Relaxed surfaces of Sb4As2Se3 (C2/m)

Miller indices refer to the conventional cell with roughly a = 14.7 Å, b = 4.0 Å, c = 11.3 Å, beta = 126.3°. A slab's termination, or an adsorbate's site, needn't be the most stable one. Unless it was free, the lattice is the bulk crystal's, which may come from another functional.

A (10-1) slab (8 As, 16 Sb and 12 Se atoms), relaxed in RPBE with the first 14 atoms held:
36
Lattice="8.0334 0 0 0 11.9891 0 0 0 26.636" pbc="T T F"
Sb 0 4.277 11.031
Sb 4.017 4.277 11.031
Se 0 1.156 11.282
Se 4.017 1.156 11.282
Sb 2.008 7.881 12.007
Sb 6.025 7.881 12.007
Se 2.008 5.208 13.318
Se 6.025 5.208 13.318
Sb 2.008 2.535 14.629
Sb 6.025 2.535 14.629
Se 0 9.259 15.354
Se 4.017 9.259 15.354
Sb 0 6.139 15.604
Sb 4.017 6.139 15.604
Se 0 0.086 7.33
Sb 0 9.598 8.246
Sb 4.017 9.113 8.559
Se 1.997 4.037 9.174
Se 6.037 4.037 9.174
Sb 1.94 0.964 9.427
Sb 6.093 0.964 9.427
As 2.005 10.136 10.037
As 6.028 10.136 10.037
As 0 7.009 10.385
As 4.017 7.052 10.398
As 4.017 3.364 16.238
As 0 3.407 16.251
As 2.005 0.28 16.599
As 6.028 0.28 16.599
Sb 1.94 9.452 17.209
Sb 6.093 9.452 17.209
Se 1.997 6.379 17.462
Se 6.037 6.379 17.462
Sb 4.017 1.302 18.077
Sb 0 0.818 18.39
Se 0 10.33 19.306

A (10-1) slab with C added as an adsorbate (8 As, 1 C, 16 Sb and 12 Se atoms), relaxed in RPBE with the first 25 atoms held:
37
Lattice="8.0334 0 0 0 11.9891 0 0 0 26.636" pbc="T T F"
Se 0 0.086 6.08
Sb 0 9.598 6.996
Sb 4.017 9.113 7.309
Se 1.997 4.037 7.924
Se 6.037 4.037 7.924
Sb 1.94 0.964 8.177
Sb 6.093 0.964 8.177
As 2.005 10.136 8.787
As 6.028 10.136 8.787
As 0 7.009 9.135
As 4.017 7.052 9.148
Sb 0 4.277 9.781
Sb 4.017 4.277 9.781
Se 0 1.156 10.032
Se 4.017 1.156 10.032
Sb 2.008 7.881 10.757
Sb 6.025 7.881 10.757
Se 2.008 5.208 12.068
Se 6.025 5.208 12.068
Sb 2.008 2.535 13.379
Sb 6.025 2.535 13.379
Se 0 9.259 14.104
Se 4.017 9.259 14.104
Sb 0 6.139 14.354
Sb 4.017 6.139 14.354
As 0.001 3.404 15.001
As 4.018 3.371 14.982
As 1.986 0.301 15.403
As 6.015 0.288 15.353
Sb 5.953 9.404 15.774
Se 1.978 6.317 16.208
Se 6.02 6.408 16.208
Sb 1.686 9.566 16.166
Sb 4.022 1.336 16.844
Sb 7.99 0.804 17.166
C 0.23 10.594 17.61
Se 0.082 10.022 19.301

A (10-1) slab (8 As, 16 Sb and 12 Se atoms), relaxed in RPBE with the first 25 atoms held:
36
Lattice="8.0334 0 0 0 11.9891 0 0 0 26.636" pbc="T T F"
Se 0 0.086 6.08
Sb 0 9.598 6.996
Sb 4.017 9.113 7.309
Se 1.997 4.037 7.924
Se 6.037 4.037 7.924
Sb 1.94 0.964 8.177
Sb 6.093 0.964 8.177
As 2.005 10.136 8.787
As 6.028 10.136 8.787
As 0 7.009 9.135
As 4.017 7.052 9.148
Sb 0 4.277 9.781
Sb 4.017 4.277 9.781
Se 0 1.156 10.032
Se 4.017 1.156 10.032
Sb 2.008 7.881 10.757
Sb 6.025 7.881 10.757
Se 2.008 5.208 12.068
Se 6.025 5.208 12.068
Sb 2.008 2.535 13.379
Sb 6.025 2.535 13.379
Se 0 9.259 14.104
Se 4.017 9.259 14.104
Sb 0 6.139 14.354
Sb 4.017 6.139 14.354
As 0.005 3.403 14.995
As 4.019 3.37 14.984
As 2.011 0.271 15.345
As 6.042 0.29 15.341
Sb 6.007 9.423 15.851
Sb 1.831 9.474 16.082
Se 1.986 6.354 16.217
Se 6.027 6.39 16.206
Sb 4.024 1.311 16.814
Sb 0.014 0.852 17.126
Se 0.092 10.371 18.088

A (10-1) slab with N added as an adsorbate (8 As, 1 N, 16 Sb and 12 Se atoms), relaxed in RPBE with the first 25 atoms held:
37
Lattice="8.0334 0 0 0 11.9891 0 0 0 26.636" pbc="T T F"
Se 0 0.086 6.08
Sb 0 9.598 6.996
Sb 4.017 9.113 7.309
Se 1.997 4.037 7.924
Se 6.037 4.037 7.924
Sb 1.94 0.964 8.177
Sb 6.093 0.964 8.177
As 2.005 10.136 8.787
As 6.028 10.136 8.787
As 0 7.009 9.135
As 4.017 7.052 9.148
Sb 0 4.277 9.781
Sb 4.017 4.277 9.781
Se 0 1.156 10.032
Se 4.017 1.156 10.032
Sb 2.008 7.881 10.757
Sb 6.025 7.881 10.757
Se 2.008 5.208 12.068
Se 6.025 5.208 12.068
Sb 2.008 2.535 13.379
Sb 6.025 2.535 13.379
Se 0 9.259 14.104
Se 4.017 9.259 14.104
Sb 0 6.139 14.354
Sb 4.017 6.139 14.354
As 8.028 3.385 14.969
As 4.014 3.47 14.986
As 2.005 0.309 15.286
As 6.001 0.289 15.304
Sb 2.023 9.47 15.827
Sb 6.206 9.523 16.047
Se 1.999 6.393 16.191
Se 6.054 6.351 16.2
N 4.015 3 16.695
Sb 8.023 0.888 17.037
Sb 3.998 1.017 17.055
Se 7.936 10.413 18.044

A (10-1) slab with H added as an adsorbate (8 As, 1 H, 16 Sb and 12 Se atoms), relaxed in RPBE with the first 25 atoms held:
37
Lattice="8.0334 0 0 0 11.9891 0 0 0 26.636" pbc="T T F"
Se 0 0.086 6.08
Sb 0 9.598 6.996
Sb 4.017 9.113 7.309
Se 1.997 4.037 7.924
Se 6.037 4.037 7.924
Sb 1.94 0.964 8.177
Sb 6.093 0.964 8.177
As 2.005 10.136 8.787
As 6.028 10.136 8.787
As 0 7.009 9.135
As 4.017 7.052 9.148
Sb 0 4.277 9.781
Sb 4.017 4.277 9.781
Se 0 1.156 10.032
Se 4.017 1.156 10.032
Sb 2.008 7.881 10.757
Sb 6.025 7.881 10.757
Se 2.008 5.208 12.068
Se 6.025 5.208 12.068
Sb 2.008 2.535 13.379
Sb 6.025 2.535 13.379
Se 0 9.259 14.104
Se 4.017 9.259 14.104
Sb 0 6.139 14.354
Sb 4.017 6.139 14.354
As 4.018 3.382 14.992
As 8.031 3.39 14.994
As 6.003 0.248 15.378
As 2.007 0.268 15.375
Sb 1.991 9.472 15.888
Sb 6.141 9.48 15.996
Se 1.998 6.346 16.196
Se 6.044 6.328 16.204
Sb 4.006 0.713 17.149
Sb 8.021 0.773 17.156
H 3.992 10.959 17.495
Se 7.98 10.303 18.086

A (10-1) slab with H added as an adsorbate (8 As, 1 H, 16 Sb and 12 Se atoms), relaxed in RPBE with the first 25 atoms held:
37
Lattice="8.0334 0 0 0 11.9891 0 0 0 26.636" pbc="T T F"
Se 0 0.086 6.08
Sb 0 9.598 6.996
Sb 4.017 9.113 7.309
Se 1.997 4.037 7.924
Se 6.037 4.037 7.924
Sb 1.94 0.964 8.177
Sb 6.093 0.964 8.177
As 2.005 10.136 8.787
As 6.028 10.136 8.787
As 0 7.009 9.135
As 4.017 7.052 9.148
Sb 0 4.277 9.781
Sb 4.017 4.277 9.781
Se 0 1.156 10.032
Se 4.017 1.156 10.032
Sb 2.008 7.881 10.757
Sb 6.025 7.881 10.757
Se 2.008 5.208 12.068
Se 6.025 5.208 12.068
Sb 2.008 2.535 13.379
Sb 6.025 2.535 13.379
Se 0 9.259 14.104
Se 4.017 9.259 14.104
Sb 0 6.139 14.354
Sb 4.017 6.139 14.354
As 0 3.415 14.991
As 4.017 3.372 14.992
As 1.989 0.322 15.427
As 6.045 0.322 15.427
Sb 2.027 9.45 15.856
Sb 6.007 9.45 15.856
Se 2.017 6.448 16.206
Se 6.016 6.448 16.206
Sb 4.017 1.246 16.928
Sb 0 1.057 17.156
Se 0 10.774 18.676
H 0 11.611 19.902
